Relaxed surfaces of CuBS2 (P41212)

Miller indices refer to the conventional cell with roughly a = 5.7 Å, c = 7.0 Å. A slab's termination, or an adsorbate's site, needn't be the most stable one. Unless it was free, the lattice is the bulk crystal's, which may come from another functional.

A (100) slab (8 B, 8 Cu and 16 S atoms), relaxed in r2SCAN+rVV10:
32
Lattice="5.7719 0 0 0 7.0241 0 0 0 23.8673" pbc="T T F"
S 4.549 3.353 7.083
S 4.996 0.227 7.519
S 2.083 1.682 7.507
Cu 0.877 3.566 7.644
B 1.006 0.247 7.949
B 4.09 1.86 8.058
Cu 4.11 5.287 8.101
S 1.771 5.57 8.18
Cu 1.609 1.58 9.76
S 3.97 1.873 10.058
B 1.781 5.179 10.106
S 3.732 5.034 10.393
S 0.83 3.584 10.601
B 4.601 3.445 10.917
S 1.152 6.77 10.966
Cu 4.629 6.979 10.98
S 4.62 3.258 12.901
Cu 1.143 3.467 12.887
B 1.171 6.957 12.95
S 4.942 0.072 13.266
S 2.039 1.521 13.475
B 3.991 1.667 13.761
S 1.802 5.385 13.809
Cu 4.163 5.092 14.107
S 4.001 2.058 15.687
Cu 1.662 1.775 15.766
B 1.682 5.372 15.809
B 4.766 3.76 15.918
Cu 4.895 0.054 16.223
S 0.776 3.739 16.348
S 3.689 5.194 16.36
S 1.223 6.865 16.785
